Relaxed structures from a DFT study of gaseous AuMe(PH3); name: methyl(phosphine)gold

They can include metastable forms and fragments. An ion may have rearranged or come apart. Learned potentials proposed many of the starting structures.

The neutral form of AuMe(PH3) (1 Au, 1 C, 6 H and 1 P atoms, singlet), relaxed in ωB97X-D3(BJ):
9
pbc="F F F"
Au 0.164 -0.036 -0.097
C 1.918 -0.407 -1.12
H 1.819 -1.291 -1.757
H 2.185 0.44 -1.758
H 2.746 -0.582 -0.427
P -1.774 0.377 1.036
H -2.182 1.709 1.227
H -1.896 -0.069 2.364
H -2.981 -0.14 0.533

The cation of AuMe(PH3) (1 Au, 1 C, 6 H and 1 P atoms, charge +1, doublet), relaxed in ωB97X-D3(BJ):
9
pbc="F F F"
Au 0.149 -0.023 -0.096
C 2.001 -0.318 -1.266
H 1.633 -1.013 -2.019
H 2.183 0.708 -1.581
H 2.646 -0.723 -0.487
P -1.777 0.282 1.124
H -2.231 1.604 1.206
H -1.705 -0.11 2.466
H -2.9 -0.408 0.654
